Relaxed structures from a DFT study of these cases:
- HfI4 adsorbed on a full inhibitor layer of trimethoxy(propyl)silane (bound by Si(nPr)(OMe)3 + H* → SiC5H13O2* + CH4O; 2.5 per nm²) on amorphous HfO2 with 6.7 OH per nm²
- the reaction O-H* + HfI4 → O-HfI3* + HI at a full inhibitor layer of trimethoxy(propyl)silane (bound by Si(nPr)(OMe)3 + H* → SiC5H13O2* + CH4O; 2.5 per nm²) on amorphous HfO2 with 6.7 OH per nm²
- HfI4 adsorbed on a full inhibitor layer of trimethoxy(propyl)silane (bound by Si(nPr)(OMe)3 + H* → SiC5H13O2* + CH4O; 2.5 per nm²), less one molecule per cell, on amorphous HfO2 with 6.7 OH per nm²
- the reaction O-H* + HfI4 → O-HfI3* + HI at a full inhibitor layer of trimethoxy(propyl)silane (bound by Si(nPr)(OMe)3 + H* → SiC5H13O2* + CH4O; 2.5 per nm²), less one molecule per cell, on amorphous HfO2 with 6.7 OH per nm²

They can include metastable forms and reference structures, such as a clean host or a free molecule. Learned potentials proposed many of the starting structures, and made any amorphous part.

A slab (C15H50Hf29I4O69Si3), relaxed in r2SCAN+rVV10 with the first 49 atoms held:
170
Lattice="11.0452 0 0 -0.3012 10.8186 0 0 0 35" pbc="T T F"
H 3.936 6.808 6
O 4.147 7.473 6.655
H 0.503 1.544 7.021
H 2.618 3.776 7.005
O 1.034 0.885 7.479
O 1.971 3.436 7.627
H 6.892 8.544 7.691
O 1.544 9.102 7.869
O 9.528 8.735 8.066
Hf 3.057 7.979 8.209
H 4.377 10.627 8.22
O 2.018 6.307 8.3
O 4.565 9.685 8.311
O 6.901 8.257 8.61
Hf -0.088 9.996 8.559
O 10.165 4.413 8.75
Hf 2.333 1.742 8.914
O 4.261 1.958 8.916
Hf 1.026 4.792 8.981
H 6.879 6.044 8.958
O 9.872 0.572 9.287
O 6.962 5.309 9.578
O 7.571 2.533 9.751
Hf 8.725 8.243 9.782
O 1.72 0.124 9.932
Hf 5.617 9.168 10.042
O 1.548 3.061 10.13
Hf 8.717 4.309 10.109
O 3.958 7.954 10.117
Hf 5.618 2.347 10.356
O 9.403 6.454 10.389
O 10.53 9.066 10.431
O 5.564 0.263 10.567
Hf 8.797 1.012 10.78
O 7.66 9.826 10.836
O 0.983 5.385 10.872
O 5.046 4.194 10.951
O 6.887 7.56 10.973
O 9.74 2.813 11.216
Hf 6.206 5.764 11.69
O 1.466 8.172 11.661
Hf 0.733 10.249 11.7
Hf -0.152 6.857 11.828
Hf 0.517 3.438 11.92
O 7.726 4.499 11.956
O 4.279 2.079 12.061
O 6.846 1.814 12.203
Hf 3.387 7.977 12.179
O 5.192 9.052 12.168
O 9.967 0.179 12.264
O 0.984 1.48 12.346
O 4.171 6.111 12.335
Hf 5.183 0.321 12.649
O 10.284 5.014 12.571
O 2.818 10.169 12.56
Hf 3.986 4.018 12.696
O 9.384 8.105 12.766
Hf 7.37 8.662 12.761
O 2.093 3.818 13.213
O 6.741 6.834 13.49
O 6.701 10.44 13.479
Hf 7.401 3.106 13.669
O 5.653 4.144 13.683
O 0.449 9.907 13.714
O 0.383 6.861 13.857
Hf 10.81 1.081 14.004
O 8.857 1.748 14.248
O 3.033 8.079 14.225
O -0.052 3.152 14.301
O 4.371 0.357 14.526
Hf 10.18 5.128 14.545
Hf 10.154 8.582 14.719
Hf 2.263 10.095 14.685
O 8.206 4.704 14.826
O 7.899 8.729 14.881
Hf 7.926 0.126 15.126
O 1.631 1.211 15.084
O 6.527 1.786 15.099
H 5.586 4.906 15.063
O 3.149 5.041 15.163
Hf 1.865 3.383 15.315
Hf 7.384 6.654 15.442
Hf 1.909 6.778 15.353
O 9.636 10.508 15.373
O 9.432 6.827 15.489
O 0.695 5.124 15.769
O 0.942 8.55 15.817
O 5.714 5.406 15.92
O 3.947 2.835 16.074
Hf 4.983 1.177 16.259
O 3.172 10.253 16.575
O 6.285 10.54 16.645
H 9.604 2.345 16.678
H 5.153 7.65 16.722
H 6.177 9.58 16.833
O 6.094 7.812 16.889
H 0.191 1.725 17.006
Hf 4.09 4.74 17.12
O 3.059 6.629 17.1
O 2.041 3.732 17.386
H 9.545 5.339 17.421
C 10.338 2.158 17.468
O 7.894 6.555 17.651
H 3.174 7.32 17.778
H 10.722 9.651 17.786
H 9.92 1.407 18.15
I 6.942 2.993 18.057
O 10.597 3.368 18.14
C 9.143 6.034 18.145
Si 2.919 10.211 18.161
H 9.847 6.854 18.284
O 4.337 0.61 18.453
H 1.225 0.724 18.46
O 5.272 6.048 18.532
Si 6.561 7.08 18.573
H 0.672 8.509 18.633
Si 1.036 3.87 18.662
O 3.432 8.769 18.747
C 0.211 9.498 18.727
H 6.051 9.451 18.828
C 1.276 10.598 18.874
O 4.032 3.972 19.017
O 0.871 5.463 19.035
H 8.983 5.484 19.065
H 7.684 9.093 19.223
C 6.655 8.756 19.41
C 4.715 0.894 19.817
H 2.738 7.146 19.805
H 9.59 8.666 19.824
H 5.793 0.809 19.916
C 10.288 9.501 19.895
H 9.7 10.42 19.932
H 1.438 10.806 19.94
H 2.178 2.13 19.96
C 3.025 8.179 19.996
H 4.391 1.902 20.062
Hf 5.449 4.63 20.094
O 7.016 6.09 20.061
C 1.468 2.922 20.204
H 10.763 1.651 20.275
C 0.494 5.868 20.347
H 0.166 6.908 20.304
H 2.18 8.709 20.44
H 4.223 0.189 20.491
H 10.716 5.264 20.737
H 3.861 8.192 20.688
H 8.577 7.216 20.828
C 0.25 2.342 20.936
H 2.025 3.589 20.872
C 6.313 8.938 20.907
H -0.234 9.415 20.853
H 1.336 5.793 21.04
H 5.367 9.474 20.979
C 7.979 6.344 21.088
H 10.568 3.131 21.154
H 8.625 5.473 21.193
H 7.537 10.701 21.226
H 6.125 7.983 21.401
C 7.344 9.733 21.696
H 8.297 9.207 21.775
I 6.917 2.937 21.942
H 1.316 0.81 22.048
H 7.473 6.519 22.038
C 0.618 1.633 22.23
I 4.075 5.616 22.303
H 10.781 1.224 22.727
H 6.986 9.928 22.709
H 1.114 2.315 22.924
H 5.255 1.354 22.988
I 4.267 0.191 23.629

A slab (C15H49Hf29I3O69Si3), relaxed in r2SCAN+rVV10 with the first 49 atoms held:
168
Lattice="11.0452 0 0 -0.3012 10.8186 0 0 0 35" pbc="T T F"
H 3.936 6.808 6
O 4.147 7.473 6.655
H 0.503 1.544 7.021
H 2.618 3.776 7.005
O 1.034 0.885 7.479
O 1.971 3.436 7.627
H 6.892 8.544 7.691
O 1.544 9.102 7.869
O 9.528 8.735 8.066
Hf 3.057 7.979 8.209
H 4.377 10.627 8.22
O 2.018 6.307 8.3
O 4.565 9.685 8.311
O 6.901 8.257 8.61
Hf -0.088 9.996 8.559
O 10.165 4.413 8.75
Hf 2.333 1.742 8.914
O 4.261 1.958 8.916
Hf 1.026 4.792 8.981
H 6.879 6.044 8.958
O 9.872 0.572 9.287
O 6.962 5.309 9.578
O 7.571 2.533 9.751
Hf 8.725 8.243 9.782
O 1.72 0.124 9.932
Hf 5.617 9.168 10.042
O 1.548 3.061 10.13
Hf 8.717 4.309 10.109
O 3.958 7.954 10.117
Hf 5.618 2.347 10.356
O 9.403 6.454 10.389
O 10.53 9.066 10.431
O 5.564 0.263 10.567
Hf 8.797 1.012 10.78
O 7.66 9.826 10.836
O 0.983 5.385 10.872
O 5.046 4.194 10.951
O 6.887 7.56 10.973
O 9.74 2.813 11.216
Hf 6.206 5.764 11.69
O 1.466 8.172 11.661
Hf 0.733 10.249 11.7
Hf -0.152 6.857 11.828
Hf 0.517 3.438 11.92
O 7.726 4.499 11.956
O 4.279 2.079 12.061
O 6.846 1.814 12.203
Hf 3.387 7.977 12.179
O 5.192 9.052 12.168
O 9.967 0.178 12.265
O 0.984 1.479 12.347
O 4.17 6.111 12.334
Hf 5.184 0.322 12.649
O 10.285 5.013 12.572
O 2.817 10.169 12.561
Hf 3.986 4.018 12.697
O 9.386 8.104 12.767
Hf 7.373 8.662 12.759
O 2.091 3.815 13.214
O 6.741 6.834 13.486
O 6.702 10.44 13.477
Hf 7.402 3.106 13.668
O 5.653 4.144 13.682
O 0.45 9.906 13.715
O 0.387 6.859 13.858
Hf 10.81 1.082 14.007
O 8.857 1.747 14.249
O 3.032 8.08 14.226
O -0.052 3.151 14.307
O 4.369 0.36 14.524
Hf 10.182 5.128 14.547
Hf 10.157 8.583 14.722
Hf 2.265 10.097 14.686
O 8.207 4.705 14.823
O 7.9 8.729 14.88
Hf 7.926 0.124 15.124
O 1.631 1.21 15.087
O 6.526 1.783 15.093
H 5.58 4.913 15.058
O 3.148 5.041 15.161
Hf 1.866 3.385 15.318
Hf 7.388 6.652 15.436
Hf 1.911 6.777 15.355
O 9.636 10.508 15.375
O 9.435 6.827 15.489
O 0.695 5.124 15.774
O 0.941 8.55 15.825
O 5.711 5.415 15.913
O 3.944 2.836 16.075
Hf 4.984 1.179 16.257
O 3.18 10.255 16.574
O 6.278 10.535 16.638
H 9.6 2.312 16.73
H 5.16 7.63 16.711
H 6.159 9.572 16.813
O 6.096 7.814 16.881
H 0.191 1.696 17.029
Hf 4.098 4.737 17.124
O 3.06 6.623 17.102
O 2.042 3.731 17.39
H 9.529 5.284 17.443
C 10.345 2.122 17.509
O 7.896 6.532 17.638
H 3.199 7.318 17.772
H 10.665 9.612 17.93
I 6.932 3.007 18.037
C 9.147 6.022 18.136
H 9.938 1.367 18.192
O 10.61 3.328 18.185
H 9.863 6.84 18.22
Si 2.937 10.199 18.161
H 1.225 0.68 18.445
O 4.341 0.607 18.46
O 5.276 6.064 18.532
Si 6.574 7.082 18.557
Si 1.052 3.848 18.678
H 0.703 8.477 18.675
O 3.472 8.761 18.738
C 0.239 9.458 18.819
H 6.432 9.548 18.776
C 1.296 10.574 18.887
O 4.039 3.985 19.021
O 0.865 5.435 19.064
H 8.996 5.525 19.087
C 6.793 8.735 19.406
H 7.884 8.865 19.398
H 2.544 7.212 19.743
C 4.731 0.917 19.814
H 1.781 0.012 19.937
H 5.807 0.811 19.911
H 2.263 2.127 19.915
H 4.432 1.936 20.031
C 3.041 8.155 19.971
Hf 5.455 4.645 20.108
O 7.019 6.1 20.065
H 9.734 8.597 20.061
C 10.426 9.439 20.072
C 1.549 2.902 20.202
H 9.837 10.352 20.174
H 0.112 6.838 20.349
H 10.883 1.587 20.369
C 0.461 5.806 20.378
H 4.226 0.239 20.509
H 2.352 8.8 20.521
H 3.911 7.955 20.583
H 10.691 5.177 20.744
H 2.127 3.578 20.842
C 6.28 8.952 20.842
H 5.301 9.425 20.783
H 8.543 7.243 20.882
C 0.393 2.289 20.999
H -0.006 9.343 20.973
H 1.296 5.736 21.08
C 7.957 6.356 21.115
H 8.614 5.494 21.223
H 7.412 10.779 21.17
H 10.707 3.056 21.271
H 6.109 8.009 21.361
C 7.195 9.836 21.679
I 6.887 2.962 21.924
H 8.149 9.343 21.881
H 1.584 0.792 22.034
H 7.427 6.507 22.056
C 0.866 1.587 22.265
I 4.055 5.639 22.31
H 6.739 10.084 22.639
H 0.034 1.139 22.812
H 1.373 2.289 22.931

A slab (C15H50Hf29I4O69Si3), relaxed in r2SCAN+rVV10 with the first 49 atoms held:
170
Lattice="11.0452 0 0 -0.3012 10.8186 0 0 0 35" pbc="T T F"
H 3.936 6.808 6
O 4.147 7.473 6.655
H 0.503 1.544 7.021
H 2.618 3.776 7.005
O 1.034 0.885 7.479
O 1.971 3.436 7.627
H 6.892 8.544 7.691
O 1.544 9.102 7.869
O 9.528 8.735 8.066
Hf 3.057 7.979 8.209
H 4.377 10.627 8.22
O 2.018 6.307 8.3
O 4.565 9.685 8.311
O 6.901 8.257 8.61
Hf -0.088 9.996 8.559
O 10.165 4.413 8.75
Hf 2.333 1.742 8.914
O 4.261 1.958 8.916
Hf 1.026 4.792 8.981
H 6.879 6.044 8.958
O 9.872 0.572 9.287
O 6.962 5.309 9.578
O 7.571 2.533 9.751
Hf 8.725 8.243 9.782
O 1.72 0.124 9.932
Hf 5.617 9.168 10.042
O 1.548 3.061 10.13
Hf 8.717 4.309 10.109
O 3.958 7.954 10.117
Hf 5.618 2.347 10.356
O 9.403 6.454 10.389
O 10.53 9.066 10.431
O 5.564 0.263 10.567
Hf 8.797 1.012 10.78
O 7.66 9.826 10.836
O 0.983 5.385 10.872
O 5.046 4.194 10.951
O 6.887 7.56 10.973
O 9.74 2.813 11.216
Hf 6.206 5.764 11.69
O 1.466 8.172 11.661
Hf 0.733 10.249 11.7
Hf -0.152 6.857 11.828
Hf 0.517 3.438 11.92
O 7.726 4.499 11.956
O 4.279 2.079 12.061
O 6.846 1.814 12.203
Hf 3.387 7.977 12.179
O 5.192 9.052 12.168
O 9.934 0.166 12.28
O 0.978 1.452 12.323
O 4.179 6.121 12.314
O 10.294 5.038 12.574
O 2.803 10.189 12.583
Hf 5.163 0.323 12.689
Hf 4.014 4.043 12.736
Hf 7.391 8.694 12.738
O 9.4 8.096 12.756
O 2.113 3.738 13.144
O 6.78 6.868 13.48
O 6.67 10.439 13.508
Hf 7.491 3.122 13.623
O 5.748 4.206 13.608
O 0.435 9.893 13.687
O 0.373 6.908 13.913
Hf 10.817 1.074 13.994
O -0.048 3.154 14.185
O 3.021 8.079 14.225
O 8.896 1.748 14.266
Hf 10.207 5.182 14.546
O 4.397 0.113 14.689
Hf 10.158 8.578 14.705
Hf 2.223 10.06 14.653
O 8.277 4.704 14.773
H 5.834 4.854 14.846
O 8 8.791 14.82
O 3.203 5.073 14.924
O 6.573 1.85 15.042
Hf 7.963 0.147 15.121
O 1.614 1.177 15.088
Hf 1.893 3.373 15.152
Hf 7.358 6.743 15.439
H 5.385 8.482 15.444
O 9.677 10.526 15.399
Hf 1.99 6.795 15.505
O 3.822 2.797 15.594
O 9.441 6.857 15.604
O 0.781 5.045 15.691
O 5.929 5.296 15.778
O 1.067 8.677 15.818
O 5.815 7.999 16.163
Hf 5.039 1.331 16.251
H 4.428 7.258 16.642
O 6.391 10.742 16.726
H 9.58 3.692 16.753
Hf 4.298 4.646 16.775
O 3.579 6.742 16.792
H 0.027 2.702 16.863
H 6.175 9.823 16.976
C 10.301 3.233 17.44
O 2.352 4.099 17.445
O 5.387 2.925 17.523
H 8.367 8.443 17.51
O 3.914 0.22 17.591
H -0.052 8.182 17.735
H 0.851 10.162 17.708
O 1.108 6.493 17.751
O 7.511 6.578 17.8
H 1.222 1.054 17.876
H 9.772 2.469 18.012
H 6.165 3.152 18.075
H 10.117 6.679 18.126
O 10.847 4.177 18.322
Si 1.261 4.915 18.348
C -0.007 7.242 18.279
C 7.834 7.902 18.294
C 1.277 0.127 18.467
O 5.171 5.419 18.456
H 6.929 8.448 18.555
O 7.412 4.087 18.81
H 2.804 7.834 18.767
H 4.518 8.317 18.793
Si 3.063 0.035 18.927
H 10.23 0.012 18.922
Si 6.683 5.572 18.927
H 3.3 2.822 19.214
H 8.477 7.837 19.173
H 0.146 7.445 19.339
C 3.605 8.233 19.383
C 0.129 0.09 19.479
H 8.406 2.463 19.561
H -0.001 2.234 19.805
C 8.207 3.493 19.848
O 3.24 9.541 19.878
H 4.873 2.539 20.004
H 9.149 4.028 19.963
C 3.794 2.43 20.099
C 1.787 4.985 20.121
H 2.872 5.162 20.132
H -0.105 10.007 20.094
O 3.487 1.026 20.228
H 3.777 7.588 20.244
C 0.075 1.312 20.386
I 6.398 10.783 20.395
H 1.653 3.957 20.477
C 6.912 6.19 20.649
H 7.668 3.47 20.795
H 6.648 7.244 20.776
H 7.979 6.124 20.901
H 1.343 6.96 20.913
H 0.968 1.38 21.009
H 3.444 2.928 20.997
H 10.262 1.261 21.058
H 0.026 5.813 21.087
C 1.116 5.914 21.14
H 5.874 4.336 21.232
C 6.094 5.328 21.642
H 5.118 5.801 21.782
Hf 3.934 10.438 21.826
C 1.587 5.612 22.557
H 2.672 5.729 22.637
I 1.396 9.761 22.725
H 1.343 4.585 22.84
H 7.706 4.572 22.877
C 6.794 5.167 22.984
H 1.131 6.286 23.282
I 5.056 8.437 23.292
H 7.08 6.137 23.391
I 4.571 1.748 23.49
H 6.154 4.665 23.71

A slab (C10H38Hf29I4O67Si2), relaxed in r2SCAN+rVV10 with the first 49 atoms held:
150
Lattice="11.0452 0 0 -0.3012 10.8186 0 0 0 32.5" pbc="T T F"
H 3.936 6.808 6
O 4.147 7.473 6.655
H 0.503 1.544 7.021
H 2.618 3.776 7.005
O 1.034 0.885 7.479
O 1.971 3.436 7.627
H 6.892 8.544 7.691
O 1.544 9.102 7.869
O 9.528 8.735 8.066
Hf 3.057 7.979 8.209
H 4.377 10.627 8.22
O 2.018 6.307 8.3
O 4.565 9.685 8.312
O 6.901 8.257 8.61
Hf -0.088 9.996 8.559
O 10.165 4.413 8.75
Hf 2.333 1.742 8.914
O 4.261 1.958 8.916
Hf 1.026 4.792 8.981
H 6.879 6.044 8.958
O 9.872 0.572 9.287
O 6.962 5.309 9.578
O 7.571 2.533 9.751
Hf 8.725 8.243 9.782
O 1.72 0.124 9.932
Hf 5.617 9.168 10.042
O 1.548 3.061 10.13
Hf 8.717 4.309 10.109
O 3.958 7.954 10.117
Hf 5.618 2.347 10.356
O 9.403 6.454 10.389
O 10.53 9.066 10.431
O 5.564 0.263 10.567
Hf 8.797 1.012 10.78
O 7.66 9.826 10.836
O 0.983 5.385 10.872
O 5.046 4.194 10.951
O 6.887 7.56 10.973
O 9.74 2.813 11.216
Hf 6.206 5.764 11.69
O 1.466 8.172 11.661
Hf 0.733 10.249 11.7
Hf -0.152 6.857 11.828
Hf 0.517 3.438 11.92
O 7.726 4.499 11.956
O 4.279 2.079 12.061
O 6.846 1.814 12.203
Hf 3.387 7.977 12.179
O 5.192 9.052 12.168
O 9.959 0.153 12.258
O 0.975 1.468 12.322
O 4.172 6.112 12.332
O 10.304 5.03 12.602
O 2.833 10.169 12.581
Hf 5.165 0.316 12.665
Hf 4.007 4.022 12.67
O 9.422 8.086 12.781
Hf 7.383 8.67 12.771
O 2.109 3.78 13.172
O 6.771 6.846 13.485
O 6.657 10.436 13.531
O 5.669 4.133 13.645
Hf 7.437 3.105 13.672
O 0.465 9.891 13.721
O 0.427 6.816 13.912
Hf 10.772 1.048 13.981
O -0.085 3.139 14.214
O 3.038 8.084 14.235
O 8.838 1.712 14.26
O 4.337 0.508 14.528
Hf 10.219 5.131 14.591
Hf 10.177 8.584 14.747
Hf 2.284 10.146 14.711
O 8.273 4.682 14.762
O 7.977 8.759 14.833
H 5.648 4.969 14.861
O 1.569 1.205 15.026
Hf 1.853 3.347 15.129
O 3.208 5.006 15.093
Hf 7.907 0.119 15.166
O 6.552 1.873 15.186
Hf 1.963 6.807 15.382
O 9.642 10.515 15.389
Hf 7.407 6.703 15.476
O 9.479 6.834 15.581
O 5.762 5.43 15.752
O 0.788 4.961 15.857
O 0.986 8.553 15.852
O 3.494 2.773 16.23
Hf 4.967 1.318 16.323
O 3.171 10.398 16.61
O 6.351 7.924 16.699
O 6.22 10.598 16.67
H 6.143 9.608 16.822
Hf 4.273 4.734 16.945
H 8.859 3.831 17.107
O 3.149 6.582 17.07
H 1.011 0.833 17.251
H 9.898 5.295 17.287
H 5.685 7.502 17.26
O 5.513 3.067 17.511
O 7.873 5.6 17.569
C 9.04 4.751 17.671
H 3.32 7.253 17.753
H 6.247 3.21 18.131
Si 3.107 10.242 18.215
H 9.757 10.513 18.227
C 0.884 0.771 18.335
H 9.862 1.458 18.278
O 5.344 5.775 18.372
O 4.49 0.698 18.497
H 0.927 9.483 18.553
C 10.45 0.618 18.664
H 9.242 4.498 18.71
O 3.85 8.854 18.66
H 1.256 1.712 18.758
H 3.286 3.144 18.812
O 2.945 4.054 18.75
Si 6.844 5.626 18.913
H 8.396 8.342 18.908
C 1.403 10.416 18.883
H 6.702 8.676 19.132
H 6.034 10.809 19.126
I 0.704 6.673 19.392
C 5.546 0.653 19.479
H 5.925 1.663 19.601
O 7.078 4.119 19.559
H 10.296 0.58 19.744
C 7.596 8.329 19.656
H 4.162 7.319 19.971
C 3.975 8.388 20.015
H 1.38 10.403 19.977
C 7.385 6.894 20.148
H 5.151 0.315 20.434
H 8.068 10.303 20.448
Hf 1.946 4.442 20.503
H 4.821 8.874 20.503
H 8.318 6.525 20.598
H 3.061 8.567 20.584
C 7.937 9.277 20.798
C 6.727 3.823 20.913
H 5.643 3.82 21.046
H 6.646 6.891 20.961
H 7.123 2.837 21.157
I 10.503 3.498 21.21
H 8.864 8.975 21.293
I 3.011 2.044 21.529
H 7.175 4.546 21.597
H 7.147 9.276 21.555
I 3.23 5.849 22.45

A slab (C10H38Hf28O67Si2), relaxed in r2SCAN+rVV10 with the first 49 atoms held:
145
Lattice="11.0452 0 0 -0.3012 10.8186 0 0 0 30" pbc="T T F"
H 3.936 6.808 6
O 4.147 7.473 6.655
H 0.503 1.544 7.021
H 2.618 3.776 7.005
O 1.034 0.885 7.479
O 1.971 3.436 7.627
H 6.892 8.544 7.691
O 1.544 9.102 7.87
O 9.528 8.735 8.066
Hf 3.057 7.979 8.209
H 4.377 10.627 8.22
O 2.018 6.307 8.3
O 4.565 9.685 8.312
O 6.901 8.257 8.61
Hf -0.088 9.996 8.559
O 10.165 4.413 8.75
Hf 2.333 1.742 8.914
O 4.261 1.958 8.916
Hf 1.026 4.792 8.981
H 6.879 6.044 8.958
O 9.872 0.572 9.287
O 6.962 5.309 9.578
O 7.571 2.533 9.751
Hf 8.725 8.243 9.782
O 1.72 0.124 9.932
Hf 5.617 9.168 10.042
O 1.548 3.061 10.13
Hf 8.717 4.309 10.109
O 3.958 7.954 10.117
Hf 5.618 2.347 10.356
O 9.403 6.454 10.389
O 10.53 9.066 10.431
O 5.564 0.263 10.567
Hf 8.797 1.012 10.78
O 7.66 9.826 10.836
O 0.983 5.385 10.872
O 5.046 4.194 10.951
O 6.887 7.56 10.973
O 9.74 2.813 11.216
Hf 6.206 5.764 11.69
O 1.466 8.172 11.661
Hf 0.733 10.249 11.7
Hf -0.152 6.857 11.828
Hf 0.517 3.438 11.92
O 7.726 4.499 11.956
O 4.279 2.079 12.061
O 6.846 1.814 12.203
Hf 3.387 7.977 12.179
O 5.192 9.052 12.168
O 9.971 0.18 12.262
O 0.999 1.494 12.352
O 4.183 6.126 12.355
Hf 5.175 0.303 12.629
O 10.288 5.043 12.596
O 2.788 10.184 12.551
Hf 4.033 3.948 12.808
O 9.41 8.117 12.773
Hf 7.384 8.689 12.753
O 2.07 3.98 13.156
O 6.8 6.879 13.498
O 6.695 10.463 13.493
Hf 7.499 3.165 13.594
O 5.804 4.306 13.581
O 0.451 9.926 13.731
O 0.371 6.898 13.912
Hf 10.79 1.081 13.994
O -0.064 3.168 14.228
O 2.992 8.121 14.243
O 8.86 1.743 14.263
O 4.444 0.128 14.521
Hf 10.213 5.169 14.578
Hf 10.138 8.624 14.727
Hf 2.255 10.092 14.734
O 8.29 4.691 14.829
H 5.75 4.958 14.835
O 7.973 8.802 14.836
O 3.885 2.815 14.922
Hf 7.905 0.156 15.142
O 1.568 1.249 15.091
O 6.554 1.915 15.055
Hf 1.868 3.353 15.134
O 3.182 5.231 15.102
Hf 1.883 6.837 15.375
O 9.633 10.553 15.409
Hf 7.399 6.749 15.461
O 9.461 6.88 15.607
O 0.748 5.071 15.812
O 5.808 5.412 15.762
O 0.978 8.644 15.873
Hf 4.901 1.435 15.981
O 6.332 7.974 16.686
O 3.057 10.685 16.707
O 6.191 10.785 16.675
Hf 4.179 4.903 16.829
H 6.058 9.825 16.861
O 2.495 3.571 17.204
O 2.973 6.653 17.185
H 0.483 0.93 17.261
H 5.683 7.552 17.262
O 5.078 3.024 17.42
H 9.099 4.104 17.464
H 9.889 5.708 17.513
H 2.75 2.812 17.744
O 7.834 5.737 17.697
H 3.201 7.404 17.759
C 9.1 5.092 17.933
H 5.754 3.083 18.116
H 0.472 9.467 18.238
H 9.214 10.618 18.238
C 0.399 0.778 18.34
Si 2.697 10.414 18.252
H 9.41 1.556 18.418
O 5.229 5.764 18.386
C 9.973 0.667 18.722
O 3.448 9.007 18.722
C 0.904 10.35 18.726
H 0.834 1.665 18.817
O 3.723 0.911 18.944
Si 6.71 5.533 18.931
H 9.283 4.974 19.005
H 7.828 8.33 19.114
O 6.838 3.939 19.381
H 6.128 8.387 19.469
H 9.85 0.547 19.803
H 0.825 10.179 19.809
C 7.102 8.156 19.913
H 3.856 7.493 20.029
C 3.242 8.394 19.995
H 2.193 8.112 20.13
C 4.059 1.125 20.296
C 7.145 6.677 20.329
H 4.358 2.17 20.411
H 7.254 2.307 20.528
C 7.459 3.379 20.521
H 8.545 3.515 20.497
H 4.898 0.488 20.596
H 8.137 6.436 20.733
H 7.333 10.149 20.738
H 3.542 9.059 20.81
H 3.21 0.931 20.962
C 7.367 9.108 21.071
H 6.437 6.501 21.15
H 7.068 3.819 21.444
H 8.352 8.932 21.511
H 6.624 8.98 21.863

A slab (C10H37Hf29I3O67Si2), relaxed in r2SCAN+rVV10 with the first 49 atoms held:
148
Lattice="11.0452 0 0 -0.3012 10.8186 0 0 0 32.5" pbc="T T F"
H 3.936 6.808 6
O 4.147 7.473 6.655
H 0.503 1.544 7.021
H 2.618 3.776 7.005
O 1.034 0.885 7.479
O 1.971 3.436 7.627
H 6.892 8.544 7.691
O 1.544 9.102 7.869
O 9.528 8.735 8.066
Hf 3.057 7.979 8.209
H 4.377 10.627 8.22
O 2.018 6.307 8.3
O 4.565 9.685 8.312
O 6.901 8.257 8.61
Hf -0.088 9.996 8.559
O 10.165 4.413 8.75
Hf 2.333 1.742 8.914
O 4.261 1.958 8.916
Hf 1.026 4.792 8.981
H 6.879 6.044 8.958
O 9.872 0.572 9.287
O 6.962 5.309 9.578
O 7.571 2.533 9.751
Hf 8.725 8.243 9.782
O 1.72 0.124 9.932
Hf 5.617 9.168 10.042
O 1.548 3.061 10.13
Hf 8.717 4.309 10.109
O 3.958 7.954 10.117
Hf 5.618 2.347 10.356
O 9.403 6.454 10.389
O 10.53 9.066 10.431
O 5.564 0.263 10.567
Hf 8.797 1.012 10.78
O 7.66 9.826 10.836
O 0.983 5.385 10.872
O 5.046 4.194 10.951
O 6.887 7.56 10.973
O 9.74 2.813 11.216
Hf 6.206 5.764 11.69
O 1.466 8.172 11.661
Hf 0.733 10.249 11.7
Hf -0.152 6.857 11.828
Hf 0.517 3.438 11.92
O 7.726 4.499 11.956
O 4.279 2.079 12.061
O 6.846 1.814 12.203
Hf 3.387 7.977 12.179
O 5.192 9.052 12.168
O 9.963 0.167 12.257
O 0.98 1.486 12.337
O 4.162 6.118 12.334
Hf 5.182 0.308 12.644
O 10.308 5.042 12.633
O 2.813 10.173 12.556
Hf 4.009 3.978 12.741
O 9.449 8.1 12.786
Hf 7.399 8.695 12.751
O 2.075 3.842 13.173
O 6.809 6.891 13.462
O 6.682 10.456 13.513
Hf 7.468 3.147 13.619
O 5.757 4.266 13.551
O 0.466 9.932 13.722
Hf 10.781 1.075 13.983
O 0.435 6.803 13.966
O 8.86 1.749 14.239
O -0.063 3.175 14.279
O 3.049 8.139 14.279
O 4.418 0.319 14.514
Hf 10.191 5.142 14.632
H 5.687 5.093 14.67
Hf 10.159 8.621 14.742
Hf 2.294 10.136 14.712
O 8.268 4.719 14.752
O 7.986 8.802 14.825
O 3.067 5.222 15.006
O 1.596 1.256 15.061
O 6.575 1.914 15.114
Hf 7.901 0.17 15.155
O 3.881 2.888 15.238
Hf 1.868 3.305 15.156
O 9.628 10.549 15.35
Hf 1.914 6.907 15.399
Hf 7.386 6.813 15.465
O 5.698 5.6 15.561
O 9.466 6.868 15.587
O 0.965 8.663 15.841
O 0.63 4.965 16.128
Hf 4.944 1.412 16.158
O 6.294 8.061 16.627
O 3.111 10.514 16.627
Hf 4.222 4.881 16.688
O 6.205 10.758 16.693
H 6.095 9.783 16.869
H 0.255 10.539 16.965
H 8.104 3.751 17.068
H 9.481 4.896 17.158
H 5.601 7.633 17.152
O 5.33 3.221 17.325
O 2.426 3.567 17.336
O 2.608 6.295 17.284
O 7.64 5.729 17.536
C 8.533 4.601 17.601
H 0.599 1.292 17.717
C 0.432 0.23 17.913
H 9.352 0.702 17.906
H 2.736 2.808 17.864
O 5.119 6.006 18.098
H 5.839 3.331 18.15
Hf 1.252 5.172 18.23
H 9.422 9.814 18.202
Si 2.903 10.551 18.232
C 10.05 0.017 18.401
O 3.952 1.25 18.373
H 8.733 4.339 18.631
Si 6.53 5.822 18.826
H 7.828 8.629 18.912
C 1.189 10.54 18.892
I 10.571 7.158 19.011
O 3.913 9.578 19.027
H 6.128 8.858 19.204
H 0.952 9.51 19.172
H 3.907 7.551 19.368
H 9.957 0.197 19.473
O 6.548 4.312 19.496
C 4.5 1.605 19.665
H 4.646 2.681 19.698
I 10.891 3.146 19.679
C 7.056 8.537 19.678
H 1.465 0.301 19.824
H 5.438 1.069 19.815
C 3.615 8.467 19.872
C 6.951 7.073 20.112
H 2.552 8.414 20.113
H 3.791 1.33 20.447
I 2.954 5.061 20.519
H 7.436 10.503 20.517
H 7.886 6.767 20.595
H 7.133 2.858 20.81
C 7.029 3.944 20.787
H 4.182 8.574 20.799
C 7.375 9.462 20.845
H 6.169 6.964 20.879
H 8.008 4.382 20.988
H 8.332 9.201 21.305
H 6.317 4.256 21.555
H 6.606 9.396 21.619
